Relaxed structures from a DFT study of C at the coincidence interface of Mo(110) with N-terminated wurtzite AlN(000-1)

They can include metastable forms and reference structures, such as a clean host or a free molecule. Learned potentials proposed many of the starting structures, and made any amorphous part.

A periodic cell (Al40CMo71N40), relaxed in r2SCAN with the first 32 atoms held:
152
Lattice="-2.7286 7.7175 0 -10.9142 0 0 -1.0442 -0.6612 23.7837" pbc="T T T"
N -10.884 4.419 20.343
N -5.427 4.419 20.343
N -8.123 -0.19 20.369
N -2.667 -0.19 20.369
N -10.875 1.337 20.422
N -5.418 1.337 20.422
N -8.164 2.907 20.392
N -2.707 2.907 20.392
N -13.583 5.993 20.377
N -8.126 5.993 20.377
Al -9.059 1.349 21.027
Al -3.602 1.349 21.027
Al -11.819 2.879 21.017
Al -6.362 2.879 21.017
Al -9.093 4.477 21.002
Al -3.636 4.477 21.002
Al -11.752 5.965 21.004
Al -6.295 5.965 21.004
Al -11.789 -0.212 21.061
Al -6.333 -0.212 21.061
Mo -10.664 1.088 23.52
Mo -5.207 1.088 23.52
Mo -7.94 1.014 23.633
Mo -2.483 1.014 23.633
Mo -8.805 3.602 23.628
Mo -3.348 3.602 23.628
Mo -9.786 6.134 23.608
Mo -4.329 6.134 23.608
Mo -11.526 3.683 23.651
Mo -6.069 3.683 23.651
Mo -12.526 6.201 23.652
Mo -7.07 6.201 23.652
Mo -10.517 0.444 2.023
Mo -7.798 0.442 2.002
Mo -5.058 0.447 2.021
Mo -2.34 0.442 1.998
Mo -11.41 3 2.013
Mo -8.7 2.993 2.014
Mo -5.95 3.001 2.009
Mo -3.239 2.994 2.021
Mo -12.339 5.574 2.031
Mo -9.597 5.589 2.04
Mo -6.883 5.575 2.032
Mo -4.135 5.589 2.04
Mo -9.597 1.724 4.246
Mo -4.133 1.721 4.249
Mo -8.696 6.878 4.237
Mo -3.234 6.878 4.249
Mo -6.871 1.721 4.251
Mo -1.411 1.726 4.26
Mo -10.505 4.293 4.261
Mo -7.777 4.298 4.251
Mo -5.045 4.292 4.252
Mo -2.317 4.293 4.255
Mo -11.417 6.869 4.258
Mo -5.96 6.876 4.254
Mo -6.874 5.605 6.443
Mo -10.487 0.44 6.501
Mo -7.762 0.439 6.478
Mo -5.029 0.452 6.503
Mo -2.314 0.453 6.5
Mo -11.419 3.023 6.486
Mo -8.673 3.016 6.49
Mo -5.952 3.004 6.458
Mo -3.216 3.02 6.505
Mo -12.317 5.58 6.484
Mo -9.587 5.593 6.494
Mo -4.119 5.599 6.467
Mo -5.138 4.396 8.546
Mo -9.588 1.724 8.678
Mo -1.381 1.69 8.745
Mo -10.486 4.316 8.695
Mo -7.782 4.288 8.708
Mo -3.175 6.84 8.726
Mo -11.357 6.883 8.74
Mo -8.633 6.882 8.697
Mo -5.894 6.897 8.737
Mo -6.856 1.73 8.774
Mo -4.111 1.794 8.848
Mo -2.342 4.253 8.798
C -3.979 3.506 10.093
Mo -10.5 0.41 10.89
Mo -4.933 0.361 10.94
Mo -2.261 0.411 10.86
Mo -7.718 0.51 10.868
Mo -11.412 2.981 10.884
Mo -5.882 3.027 10.901
Mo -8.841 3.054 10.884
Mo -9.454 5.588 10.916
Mo -6.671 5.6 10.883
Mo -12.1 5.68 10.926
Mo -3.985 5.338 10.976
N -6.393 -0.216 12.792
N -0.926 -0.176 12.806
N -3.648 1.247 12.752
N -9.05 1.333 12.779
N -11.848 2.9 12.927
N -9.098 4.392 12.879
N -3.66 4.492 12.942
N -6.32 2.88 12.993
N -6.401 5.928 13.021
N -11.849 5.956 13.026
Al -2.772 2.878 13.371
Al -8.186 -0.222 13.506
Al -2.739 -0.243 13.509
Al -5.44 1.323 13.496
Al -10.914 1.367 13.472
Al -8.119 2.874 13.527
Al -10.91 4.416 13.505
Al -5.444 4.426 13.547
Al -8.186 5.945 13.499
Al -13.643 5.997 13.526
N -2.724 2.873 15.325
N -8.154 -0.186 15.39
N -2.696 -0.198 15.392
N -10.878 1.339 15.36
N -5.423 1.32 15.381
N -8.163 2.879 15.402
N -10.887 4.421 15.405
N -5.432 4.422 15.439
N -13.629 5.992 15.412
N -8.187 5.973 15.391
Al -6.354 -0.203 16.003
Al -0.895 -0.191 16.001
Al -9.087 1.343 16.005
Al -3.62 1.347 15.987
Al -11.832 2.878 15.959
Al -6.347 2.871 15.997
Al -9.089 4.426 16.001
Al -3.619 4.423 15.979
Al -11.812 5.975 15.978
Al -6.361 5.972 15.984
N -11.807 -0.189 17.885
N -6.35 -0.194 17.886
N -9.092 1.347 17.895
N -3.63 1.35 17.886
N -11.823 2.873 17.868
N -6.36 2.869 17.891
N -9.079 4.435 17.887
N -3.616 4.434 17.876
N -11.806 5.982 17.871
N -6.355 5.983 17.875
Al -8.153 -0.196 18.485
Al -2.696 -0.194 18.482
Al -10.894 1.343 18.506
Al -5.43 1.337 18.507
Al -8.167 2.893 18.495
Al -2.71 2.895 18.491
Al -10.897 4.425 18.459
Al -5.433 4.428 18.458
Al -13.609 5.983 18.479
Al -8.154 5.982 18.487

A periodic cell (Al40CMo71N40), relaxed in r2SCAN with the first 32 atoms held:
152
Lattice="-2.7286 7.7175 0 -10.9142 0 0 -1.0442 -0.6612 23.7837" pbc="T T T"
N -10.884 4.419 20.343
N -5.427 4.419 20.343
N -8.123 -0.19 20.369
N -2.667 -0.19 20.369
N -10.875 1.337 20.422
N -5.418 1.337 20.422
N -8.164 2.907 20.392
N -2.707 2.907 20.392
N -13.583 5.993 20.377
N -8.126 5.993 20.377
Al -9.059 1.349 21.027
Al -3.602 1.349 21.027
Al -11.819 2.879 21.017
Al -6.362 2.879 21.017
Al -9.093 4.477 21.002
Al -3.636 4.477 21.002
Al -11.752 5.965 21.004
Al -6.295 5.965 21.004
Al -11.789 -0.212 21.061
Al -6.333 -0.212 21.061
Mo -10.664 1.088 23.52
Mo -5.207 1.088 23.52
Mo -7.94 1.014 23.633
Mo -2.483 1.014 23.633
Mo -8.805 3.602 23.628
Mo -3.348 3.602 23.628
Mo -9.786 6.134 23.608
Mo -4.329 6.134 23.608
Mo -11.526 3.683 23.651
Mo -6.069 3.683 23.651
Mo -12.526 6.201 23.652
Mo -7.07 6.201 23.652
Mo -7.797 0.448 2.001
Mo -2.344 0.448 1.998
Mo -10.51 0.455 2.016
Mo -5.058 0.454 2.026
Mo -11.406 3.006 2.01
Mo -8.695 3.005 2.023
Mo -5.953 3.006 2.011
Mo -3.243 3.001 2.015
Mo -12.339 5.582 2.031
Mo -9.595 5.599 2.043
Mo -6.884 5.582 2.032
Mo -4.138 5.598 2.041
Mo -9.591 1.738 4.249
Mo -4.142 1.737 4.248
Mo -1.413 1.742 4.246
Mo -2.313 4.31 4.243
Mo -3.233 6.889 4.24
Mo -6.869 1.74 4.26
Mo -10.504 4.312 4.255
Mo -7.779 4.309 4.258
Mo -5.047 4.305 4.261
Mo -11.415 6.888 4.263
Mo -8.695 6.894 4.254
Mo -5.964 6.883 4.256
Mo -10.497 0.469 6.489
Mo -7.759 0.47 6.508
Mo -5.043 0.47 6.513
Mo -2.301 0.48 6.462
Mo -8.686 3.049 6.494
Mo -5.959 3.037 6.489
Mo -3.225 3.026 6.503
Mo -11.413 3.052 6.462
Mo -12.313 5.611 6.468
Mo -9.592 5.627 6.503
Mo -6.877 5.607 6.47
Mo -4.108 5.585 6.464
Mo -5.79 6.836 8.569
Mo -1.428 1.742 8.748
Mo -9.632 1.789 8.693
Mo -5.036 4.328 8.711
Mo -2.324 4.309 8.692
Mo -10.5 4.367 8.692
Mo -7.811 4.371 8.725
Mo -3.162 6.898 8.701
Mo -4.196 1.709 8.793
Mo -6.921 1.791 8.756
Mo -11.376 6.931 8.755
Mo -8.599 6.958 8.871
C -4.271 -0.026 10.092
Mo -7.802 0.543 10.848
Mo -2.408 0.509 10.844
Mo -10.464 0.451 10.912
Mo -11.52 3.036 10.907
Mo -8.836 3.116 10.886
Mo -6.099 3.139 10.874
Mo -3.355 3.115 10.935
Mo -12.193 5.633 10.891
Mo -4.024 5.61 10.904
Mo -6.747 5.746 10.892
Mo -9.571 5.667 11.031
N -6.461 -0.298 12.763
N -0.934 -0.199 12.768
N -9.073 1.298 12.783
N -3.546 1.374 12.773
N -6.321 2.842 12.948
N -9.099 4.376 12.889
N -3.643 4.403 12.882
N -11.794 2.886 13.028
N -11.854 5.91 13.021
N -6.41 5.941 13.002
Al -5.401 1.246 13.332
Al -8.203 -0.261 13.51
Al -2.737 -0.214 13.478
Al -10.903 1.34 13.494
Al -8.123 2.84 13.514
Al -5.441 4.401 13.505
Al -8.201 5.94 13.509
Al -13.648 5.953 13.489
Al -2.669 2.874 13.561
Al -10.892 4.4 13.552
N -5.414 1.293 15.299
N -8.164 -0.205 15.394
N -2.696 -0.204 15.37
N -10.875 1.315 15.382
N -8.16 2.86 15.39
N -2.707 2.877 15.427
N -10.875 4.415 15.442
N -5.425 4.408 15.404
N -13.641 5.969 15.385
N -8.179 5.956 15.392
Al -6.35 -0.208 15.977
Al -0.899 -0.21 15.997
Al -9.081 1.326 16.009
Al -3.637 1.324 15.984
Al -6.332 2.841 15.956
Al -11.802 2.865 16.002
Al -9.073 4.413 16.009
Al -3.63 4.425 16.006
Al -11.819 5.963 15.984
Al -6.355 5.959 15.967
N -6.347 -0.199 17.871
N -0.894 -0.199 17.882
N -9.087 1.341 17.897
N -3.636 1.337 17.883
N -11.814 2.864 17.894
N -6.352 2.859 17.866
N -9.071 4.427 17.892
N -3.621 4.433 17.89
N -11.812 5.975 17.875
N -6.35 5.974 17.863
Al -8.149 -0.203 18.482
Al -2.697 -0.203 18.481
Al -10.889 1.331 18.511
Al -5.432 1.329 18.505
Al -8.158 2.885 18.492
Al -2.711 2.886 18.49
Al -10.891 4.422 18.464
Al -5.438 4.419 18.458
Al -13.611 5.979 18.488
Al -8.149 5.979 18.482

A periodic cell (Al40CMo71N40), relaxed in r2SCAN with the first 32 atoms held:
152
Lattice="-2.7286 7.7175 0 -10.9142 0 0 -1.0442 -0.6612 23.7837" pbc="T T T"
N -10.884 4.419 20.343
N -5.427 4.419 20.343
N -8.123 -0.19 20.369
N -2.667 -0.19 20.369
N -10.875 1.337 20.422
N -5.418 1.337 20.422
N -8.164 2.907 20.392
N -2.707 2.907 20.392
N -13.583 5.993 20.377
N -8.126 5.993 20.377
Al -9.059 1.349 21.027
Al -3.602 1.349 21.027
Al -11.819 2.879 21.017
Al -6.362 2.879 21.017
Al -9.093 4.477 21.002
Al -3.636 4.477 21.002
Al -11.752 5.965 21.004
Al -6.295 5.965 21.004
Al -11.789 -0.212 21.061
Al -6.333 -0.212 21.061
Mo -10.664 1.088 23.52
Mo -5.207 1.088 23.52
Mo -7.94 1.014 23.633
Mo -2.483 1.014 23.633
Mo -8.805 3.602 23.628
Mo -3.348 3.602 23.628
Mo -9.786 6.134 23.608
Mo -4.329 6.134 23.608
Mo -11.526 3.683 23.651
Mo -6.069 3.683 23.651
Mo -12.526 6.201 23.652
Mo -7.07 6.201 23.652
Mo -10.551 0.414 2.022
Mo -7.836 0.407 1.996
Mo -5.093 0.413 2.018
Mo -2.374 0.408 2.001
Mo -11.443 2.965 2.01
Mo -8.733 2.966 2.015
Mo -5.985 2.967 2.007
Mo -3.272 2.965 2.017
Mo -12.373 5.542 2.033
Mo -6.913 5.543 2.031
Mo -9.633 5.56 2.04
Mo -4.169 5.56 2.039
Mo -9.655 1.673 4.247
Mo -6.93 1.683 4.247
Mo -4.189 1.672 4.237
Mo -7.84 4.251 4.236
Mo -8.747 6.822 4.24
Mo -1.464 1.675 4.257
Mo -10.56 4.247 4.258
Mo -2.374 4.248 4.253
Mo -5.101 4.253 4.259
Mo -11.48 6.826 4.255
Mo -6.013 6.823 4.255
Mo -3.288 6.826 4.251
Mo -6.052 2.966 6.422
Mo -10.592 0.381 6.513
Mo -7.852 0.374 6.476
Mo -5.134 0.365 6.461
Mo -2.392 0.373 6.496
Mo -11.496 2.932 6.48
Mo -8.76 2.949 6.493
Mo -3.281 2.956 6.471
Mo -12.393 5.515 6.49
Mo -9.675 5.509 6.477
Mo -6.93 5.525 6.489
Mo -4.213 5.525 6.5
Mo -4.38 1.739 8.542
Mo -9.716 1.64 8.713
Mo -7.009 1.638 8.736
Mo -10.572 4.218 8.697
Mo -7.843 4.214 8.67
Mo -5.085 4.24 8.707
Mo -2.381 4.19 8.7
Mo -11.46 6.797 8.726
Mo -8.75 6.79 8.726
Mo -5.994 6.839 8.842
Mo -3.271 6.77 8.764
Mo -1.586 1.601 8.859
C -3.228 0.856 10.046
Mo -10.653 0.227 10.881
Mo -5.101 0.314 10.856
Mo -7.846 0.441 10.884
Mo -8.895 2.911 10.917
Mo -6.091 2.946 10.896
Mo -11.519 2.973 10.94
Mo -4.128 5.339 10.886
Mo -9.592 5.441 10.864
Mo -6.787 5.428 10.874
Mo -12.217 5.549 10.886
Mo -3.445 2.723 10.991
N -0.792 -0.154 12.827
N -6.321 -0.125 12.806
N -8.964 1.386 12.814
N -3.565 1.455 12.902
N -9.028 4.441 12.86
N -3.569 4.431 12.866
N -6.293 6.024 12.88
N -11.742 2.906 13.015
N -6.284 2.933 13.026
N -11.773 5.97 12.999
Al -2.619 -0.109 13.37
Al -8.116 6.025 13.445
Al -8.115 -0.187 13.52
Al -10.8 1.371 13.491
Al -5.366 1.406 13.514
Al -8.061 2.92 13.543
Al -10.828 4.447 13.526
Al -5.373 4.468 13.503
Al -13.58 6.002 13.492
Al -2.618 2.933 13.585
N -2.643 -0.154 15.324
N -8.118 6.012 15.348
N -8.105 -0.164 15.397
N -10.813 1.364 15.387
N -5.376 1.363 15.404
N -8.116 2.918 15.417
N -2.647 2.93 15.447
N -10.823 4.457 15.422
N -5.374 4.471 15.403
N -13.583 6.002 15.389
Al -6.298 -0.171 15.995
Al -0.854 -0.169 15.972
Al -9.03 1.372 16.016
Al -3.569 1.364 15.989
Al -11.744 2.906 16.004
Al -6.296 2.915 15.992
Al -9.025 4.471 16
Al -3.581 4.471 16.016
Al -11.77 5.999 15.98
Al -6.299 6.026 15.951
N -11.781 -0.175 17.87
N -6.32 -0.18 17.881
N -9.056 1.364 17.903
N -3.599 1.362 17.889
N -11.78 2.891 17.896
N -6.328 2.896 17.889
N -9.044 4.462 17.887
N -3.596 4.459 17.897
N -11.783 5.999 17.872
N -6.324 6.006 17.854
Al -8.124 -0.183 18.484
Al -2.668 -0.179 18.48
Al -10.863 1.351 18.506
Al -5.403 1.355 18.501
Al -8.138 2.913 18.494
Al -2.683 2.91 18.49
Al -10.865 4.447 18.465
Al -5.414 4.451 18.462
Al -13.586 6.004 18.484
Al -8.122 6.003 18.485

A periodic cell (Al40Mo72N40), relaxed in r2SCAN with the first 32 atoms held:
152
Lattice="-2.7286 7.7175 0 -10.9142 0 0 -1.0442 -0.6612 23.7837" pbc="T T T"
N -10.884 4.419 20.343
N -5.427 4.419 20.343
N -8.123 -0.19 20.369
N -2.667 -0.19 20.369
N -10.875 1.337 20.422
N -5.418 1.337 20.422
N -8.164 2.907 20.392
N -2.707 2.907 20.392
N -13.583 5.993 20.377
N -8.126 5.993 20.377
Al -9.059 1.349 21.027
Al -3.602 1.349 21.027
Al -11.819 2.879 21.017
Al -6.362 2.879 21.017
Al -9.093 4.477 21.002
Al -3.636 4.477 21.002
Al -11.752 5.965 21.004
Al -6.295 5.965 21.004
Al -11.789 -0.212 21.061
Al -6.333 -0.212 21.061
Mo -10.664 1.088 23.52
Mo -5.207 1.088 23.52
Mo -7.94 1.014 23.633
Mo -2.483 1.014 23.633
Mo -8.805 3.602 23.628
Mo -3.348 3.602 23.628
Mo -9.786 6.134 23.608
Mo -4.329 6.134 23.608
Mo -11.526 3.683 23.651
Mo -6.069 3.683 23.651
Mo -12.526 6.201 23.652
Mo -7.07 6.201 23.652
Mo -10.528 0.434 2.018
Mo -7.81 0.427 1.997
Mo -5.071 0.434 2.018
Mo -2.353 0.427 1.997
Mo -11.42 2.987 2.007
Mo -8.709 2.983 2.016
Mo -5.963 2.987 2.007
Mo -3.252 2.983 2.016
Mo -12.351 5.562 2.029
Mo -9.607 5.578 2.037
Mo -6.894 5.562 2.029
Mo -4.15 5.578 2.037
Mo -9.611 1.703 4.237
Mo -4.154 1.703 4.237
Mo -7.797 4.279 4.245
Mo -2.34 4.279 4.245
Mo -11.439 6.855 4.249
Mo -8.71 6.857 4.241
Mo -5.982 6.855 4.249
Mo -3.253 6.857 4.241
Mo -6.889 1.709 4.251
Mo -1.431 1.709 4.25
Mo -10.522 4.276 4.254
Mo -5.065 4.276 4.254
Mo -10.526 0.422 6.485
Mo -7.796 0.42 6.477
Mo -5.068 0.422 6.485
Mo -2.338 0.42 6.477
Mo -11.437 2.992 6.453
Mo -8.705 2.993 6.487
Mo -5.98 2.992 6.453
Mo -3.248 2.993 6.487
Mo -12.342 5.561 6.47
Mo -9.62 5.564 6.479
Mo -6.885 5.561 6.47
Mo -4.163 5.564 6.479
Mo -9.643 1.709 8.691
Mo -6.916 1.699 8.724
Mo -4.186 1.709 8.691
Mo -1.459 1.699 8.725
Mo -10.518 4.291 8.696
Mo -7.793 4.272 8.684
Mo -5.061 4.291 8.696
Mo -2.336 4.273 8.685
Mo -8.685 6.837 8.704
Mo -3.228 6.837 8.704
Mo -11.41 6.866 8.726
Mo -5.953 6.866 8.726
Mo -10.585 0.389 10.881
Mo -5.129 0.389 10.881
Mo -7.743 0.458 10.866
Mo -2.286 0.459 10.865
Mo -11.539 2.995 10.905
Mo -8.842 2.974 10.899
Mo -6.081 2.995 10.904
Mo -3.385 2.974 10.899
Mo -9.55 5.487 10.892
Mo -4.093 5.488 10.894
Mo -12.201 5.597 10.881
Mo -6.745 5.597 10.882
N -6.372 -0.174 12.824
N -0.915 -0.175 12.824
N -9.034 1.341 12.757
N -3.577 1.341 12.758
N -9.085 4.41 12.875
N -3.628 4.409 12.875
N -11.776 2.897 13.027
N -6.319 2.897 13.027
N -11.835 5.952 13.009
N -6.378 5.952 13.009
Al -8.173 -0.217 13.503
Al -2.716 -0.217 13.502
Al -10.87 1.358 13.489
Al -5.413 1.359 13.489
Al -8.112 2.89 13.53
Al -2.655 2.89 13.53
Al -10.88 4.43 13.527
Al -5.423 4.43 13.527
Al -13.633 5.97 13.484
Al -8.176 5.97 13.484
N -8.144 -0.181 15.386
N -2.687 -0.181 15.386
N -10.854 1.333 15.381
N -5.396 1.333 15.381
N -8.154 2.887 15.406
N -2.697 2.887 15.406
N -10.866 4.436 15.426
N -5.409 4.436 15.427
N -13.627 5.983 15.383
N -8.17 5.983 15.383
Al -6.338 -0.193 15.994
Al -0.881 -0.193 15.994
Al -9.068 1.347 16.015
Al -3.61 1.348 16.015
Al -11.788 2.883 15.988
Al -6.331 2.883 15.988
Al -9.07 4.44 16.007
Al -3.612 4.44 16.008
Al -11.806 5.982 15.975
Al -6.349 5.982 15.975
N -11.799 -0.189 17.88
N -6.342 -0.189 17.88
N -9.08 1.351 17.901
N -3.623 1.351 17.901
N -11.807 2.876 17.885
N -6.35 2.876 17.885
N -9.068 4.442 17.891
N -3.611 4.442 17.891
N -11.803 5.987 17.869
N -6.346 5.987 17.869
Al -8.144 -0.194 18.485
Al -2.688 -0.194 18.486
Al -10.883 1.342 18.509
Al -5.426 1.342 18.509
Al -8.157 2.898 18.497
Al -2.7 2.898 18.497
Al -10.887 4.433 18.462
Al -5.43 4.433 18.462
Al -13.602 5.989 18.487
Al -8.145 5.989 18.487

A slab (Al40CMo72N40, net moment 2.3 μB), relaxed in r2SCAN with the first 32 atoms held:
153
Lattice="-2.7286 7.7175 0 -10.9142 0 0 0 0 34.56" pbc="T T F"
N -8.164 2.907 13.831
N -2.707 2.907 13.831
N -10.884 4.419 13.782
N -5.427 4.419 13.782
N -8.126 5.993 13.817
N -2.669 5.993 13.817
N -10.852 7.528 13.809
N -5.396 7.528 13.809
N -10.875 1.337 13.861
N -5.418 1.337 13.861
Al -9.093 4.477 14.441
Al -3.636 4.477 14.441
Al -11.752 5.965 14.443
Al -6.295 5.965 14.443
Al -9.059 1.349 14.467
Al -3.602 1.349 14.467
Al -11.819 2.879 14.457
Al -6.362 2.879 14.457
Al -9.062 7.506 14.5
Al -3.604 7.506 14.5
Mo -10.664 1.088 16.959
Mo -5.207 1.088 16.959
Mo -9.786 6.134 17.048
Mo -4.329 6.134 17.048
Mo -7.94 1.014 17.072
Mo -2.483 1.014 17.072
Mo -8.805 3.602 17.067
Mo -3.348 3.602 17.067
Mo -11.526 3.683 17.09
Mo -6.069 3.683 17.09
Mo -12.526 6.201 17.091
Mo -7.07 6.201 17.091
C -10.015 2.909 6.275
N -9.325 1.717 6.408
N -11.438 2.915 6.446
N -9.329 4.101 6.398
N -6.283 2.865 6.502
N -6.388 5.9 6.549
N -11.856 6.116 6.504
N -9.103 7.522 6.501
N -3.687 7.468 6.509
N -3.55 1.329 6.585
N -3.531 4.392 6.594
Al -5.439 1.328 6.905
Al -2.546 2.858 6.908
Al -5.427 4.391 6.925
Al -2.691 6.04 6.932
Al -8.148 6.05 6.9
Al -5.426 7.403 6.933
Al -10.86 7.545 6.897
Al -7.961 2.92 7.027
Al -10.993 1.15 7.076
Al -10.997 4.682 7.061
N -2.629 2.882 8.825
N -8.188 5.937 8.835
N -10.882 1.34 8.943
N -5.376 1.34 8.883
N -8.138 2.906 8.913
N -5.378 4.421 8.9
N -10.888 4.472 8.934
N -2.7 5.969 8.911
N -5.442 7.517 8.903
N -10.901 7.6 8.853
Al -3.599 1.341 9.426
Al -6.304 2.877 9.411
Al -3.59 4.428 9.426
Al -11.816 6.041 9.421
Al -6.357 5.956 9.37
Al -9.071 7.528 9.355
Al -3.642 7.496 9.436
Al -9.073 1.377 9.471
Al -11.773 2.9 9.468
Al -9.075 4.438 9.458
N -3.604 4.429 11.348
N -11.797 6.005 11.345
N -6.353 5.976 11.322
N -9.069 7.523 11.312
N -9.08 1.362 11.38
N -3.611 1.36 11.356
N -11.809 2.888 11.371
N -6.348 2.877 11.351
N -9.076 4.443 11.362
N -3.62 7.521 11.357
Al -10.886 1.337 11.918
Al -5.422 1.337 11.892
Al -8.151 2.905 11.911
Al -2.702 2.897 11.922
Al -10.888 4.448 11.885
Al -5.427 4.43 11.867
Al -8.146 5.993 11.89
Al -2.688 5.986 11.893
Al -10.861 7.536 11.897
Al -5.423 7.517 11.886
Mo -9.752 2.329 19.231
Mo -7.005 2.326 19.226
Mo -4.294 2.329 19.231
Mo -1.548 2.326 19.226
Mo -7.939 4.907 19.246
Mo -2.482 4.907 19.246
Mo -11.582 7.488 19.214
Mo -8.84 7.492 19.232
Mo -6.125 7.488 19.214
Mo -3.383 7.492 19.232
Mo -10.651 4.918 19.254
Mo -5.194 4.918 19.254
Mo -10.658 1.05 21.461
Mo -5.201 1.05 21.461
Mo -7.93 1.052 21.461
Mo -2.473 1.052 21.461
Mo -11.569 3.624 21.467
Mo -8.837 3.618 21.464
Mo -6.112 3.624 21.466
Mo -3.38 3.618 21.464
Mo -12.481 6.197 21.467
Mo -9.754 6.201 21.463
Mo -7.024 6.197 21.467
Mo -4.296 6.201 21.463
Mo -9.748 2.339 23.698
Mo -7.021 2.336 23.695
Mo -4.291 2.339 23.698
Mo -1.564 2.336 23.695
Mo -10.659 4.907 23.699
Mo -7.932 4.913 23.697
Mo -5.202 4.907 23.699
Mo -2.475 4.913 23.697
Mo -11.569 7.484 23.696
Mo -8.842 7.483 23.696
Mo -6.112 7.484 23.696
Mo -3.385 7.483 23.696
Mo -10.66 1.052 25.938
Mo -7.931 1.051 25.939
Mo -5.203 1.052 25.938
Mo -2.474 1.051 25.939
Mo -11.569 3.626 25.938
Mo -8.84 3.622 25.938
Mo -6.112 3.626 25.938
Mo -3.383 3.622 25.938
Mo -12.479 6.196 25.937
Mo -9.75 6.197 25.939
Mo -7.022 6.196 25.937
Mo -4.293 6.197 25.939
Mo -9.751 2.34 28.063
Mo -7.021 2.338 28.063
Mo -4.293 2.34 28.063
Mo -1.564 2.338 28.063
Mo -10.659 4.909 28.063
Mo -7.931 4.911 28.064
Mo -5.202 4.909 28.063
Mo -2.474 4.911 28.064
Mo -11.57 7.483 28.063
Mo -8.84 7.481 28.063
Mo -6.113 7.483 28.063
Mo -3.383 7.481 28.063

A slab (Al40CMo72N40, net moment 2.2 μB), relaxed in r2SCAN with the first 32 atoms held:
153
Lattice="-2.7286 7.7175 0 -10.9142 0 0 0 0 34.56" pbc="T T F"
N -8.164 2.907 13.831
N -2.707 2.907 13.831
N -10.884 4.419 13.782
N -5.427 4.419 13.782
N -8.126 5.993 13.817
N -2.669 5.993 13.817
N -10.852 7.528 13.809
N -5.396 7.528 13.809
N -10.875 1.337 13.861
N -5.418 1.337 13.861
Al -9.093 4.477 14.441
Al -3.636 4.477 14.441
Al -11.752 5.965 14.443
Al -6.295 5.965 14.443
Al -9.059 1.349 14.467
Al -3.602 1.349 14.467
Al -11.819 2.879 14.457
Al -6.362 2.879 14.457
Al -9.062 7.506 14.5
Al -3.604 7.506 14.5
Mo -10.664 1.088 16.959
Mo -5.207 1.088 16.959
Mo -9.786 6.134 17.048
Mo -4.329 6.134 17.048
Mo -7.94 1.014 17.072
Mo -2.483 1.014 17.072
Mo -8.805 3.602 17.067
Mo -3.348 3.602 17.067
Mo -11.526 3.683 17.09
Mo -6.069 3.683 17.09
Mo -12.526 6.201 17.091
Mo -7.07 6.201 17.091
C -7.244 1.403 6.283
N -6.555 0.206 6.413
N -8.638 1.401 6.418
N -6.544 2.615 6.439
N -3.543 1.314 6.499
N -11.731 2.87 6.521
N -9.136 4.59 6.513
N -11.873 5.943 6.516
N -6.377 5.953 6.492
N -3.68 4.34 6.604
N -3.568 7.499 6.593
Al -10.857 1.377 6.923
Al -2.604 2.795 6.911
Al -5.532 4.417 6.893
Al -10.91 4.456 6.885
Al -8.136 6.014 6.894
Al -5.45 7.479 6.899
Al -2.678 5.905 6.971
Al -5.204 1.38 7.057
Al -8.285 3.145 7.06
Al -10.982 7.354 7.054
N -10.809 1.321 8.838
N -5.443 4.382 8.831
N -8.164 6.06 8.848
N -5.401 1.363 8.928
N -8.16 2.935 8.933
N -2.675 2.894 8.891
N -10.88 4.441 8.923
N -2.726 5.953 8.902
N -10.878 7.526 8.933
N -5.377 7.518 8.885
Al -6.339 5.986 9.349
Al -3.573 1.342 9.422
Al -11.775 2.888 9.378
Al -3.63 4.405 9.423
Al -9.091 4.505 9.419
Al -11.819 5.957 9.425
Al -3.595 7.516 9.427
Al -9.049 1.363 9.468
Al -6.353 2.882 9.464
Al -9.069 7.55 9.466
N -11.801 2.869 11.339
N -3.627 4.435 11.346
N -6.341 5.978 11.307
N -3.602 7.531 11.345
N -3.614 1.347 11.359
N -9.076 1.361 11.376
N -6.354 2.883 11.371
N -9.069 4.466 11.35
N -11.811 5.986 11.352
N -9.07 7.537 11.367
Al -10.881 1.344 11.92
Al -5.414 1.348 11.918
Al -8.165 2.917 11.908
Al -2.694 2.895 11.892
Al -10.887 4.43 11.864
Al -5.433 4.437 11.885
Al -8.136 5.996 11.896
Al -2.695 5.982 11.894
Al -10.876 7.524 11.902
Al -5.41 7.519 11.881
Mo -9.752 2.329 19.231
Mo -7.005 2.326 19.226
Mo -4.295 2.329 19.231
Mo -1.548 2.326 19.226
Mo -7.94 4.907 19.246
Mo -2.482 4.907 19.246
Mo -11.583 7.488 19.214
Mo -8.84 7.492 19.232
Mo -6.125 7.488 19.214
Mo -3.383 7.492 19.231
Mo -10.652 4.918 19.254
Mo -5.194 4.918 19.253
Mo -10.658 1.049 21.461
Mo -5.201 1.05 21.461
Mo -7.931 1.052 21.461
Mo -2.473 1.052 21.461
Mo -11.569 3.624 21.466
Mo -8.837 3.618 21.464
Mo -6.112 3.624 21.466
Mo -3.38 3.618 21.464
Mo -12.481 6.197 21.467
Mo -9.754 6.201 21.463
Mo -7.024 6.197 21.467
Mo -4.297 6.201 21.463
Mo -9.748 2.339 23.698
Mo -7.021 2.336 23.695
Mo -4.291 2.339 23.698
Mo -1.564 2.336 23.695
Mo -10.66 4.907 23.699
Mo -7.932 4.913 23.697
Mo -5.202 4.907 23.699
Mo -2.475 4.913 23.697
Mo -11.569 7.484 23.696
Mo -8.842 7.483 23.696
Mo -6.112 7.484 23.696
Mo -3.385 7.483 23.696
Mo -10.66 1.052 25.938
Mo -7.931 1.051 25.939
Mo -5.203 1.052 25.938
Mo -2.474 1.051 25.939
Mo -11.57 3.626 25.938
Mo -8.84 3.622 25.938
Mo -6.112 3.626 25.938
Mo -3.383 3.622 25.938
Mo -12.48 6.196 25.937
Mo -9.75 6.197 25.939
Mo -7.022 6.196 25.937
Mo -4.293 6.197 25.939
Mo -9.751 2.34 28.063
Mo -7.021 2.338 28.063
Mo -4.294 2.34 28.063
Mo -1.564 2.338 28.063
Mo -10.659 4.909 28.063
Mo -7.931 4.911 28.064
Mo -5.202 4.909 28.063
Mo -2.474 4.911 28.064
Mo -11.57 7.483 28.063
Mo -8.84 7.481 28.063
Mo -6.113 7.483 28.063
Mo -3.383 7.481 28.063
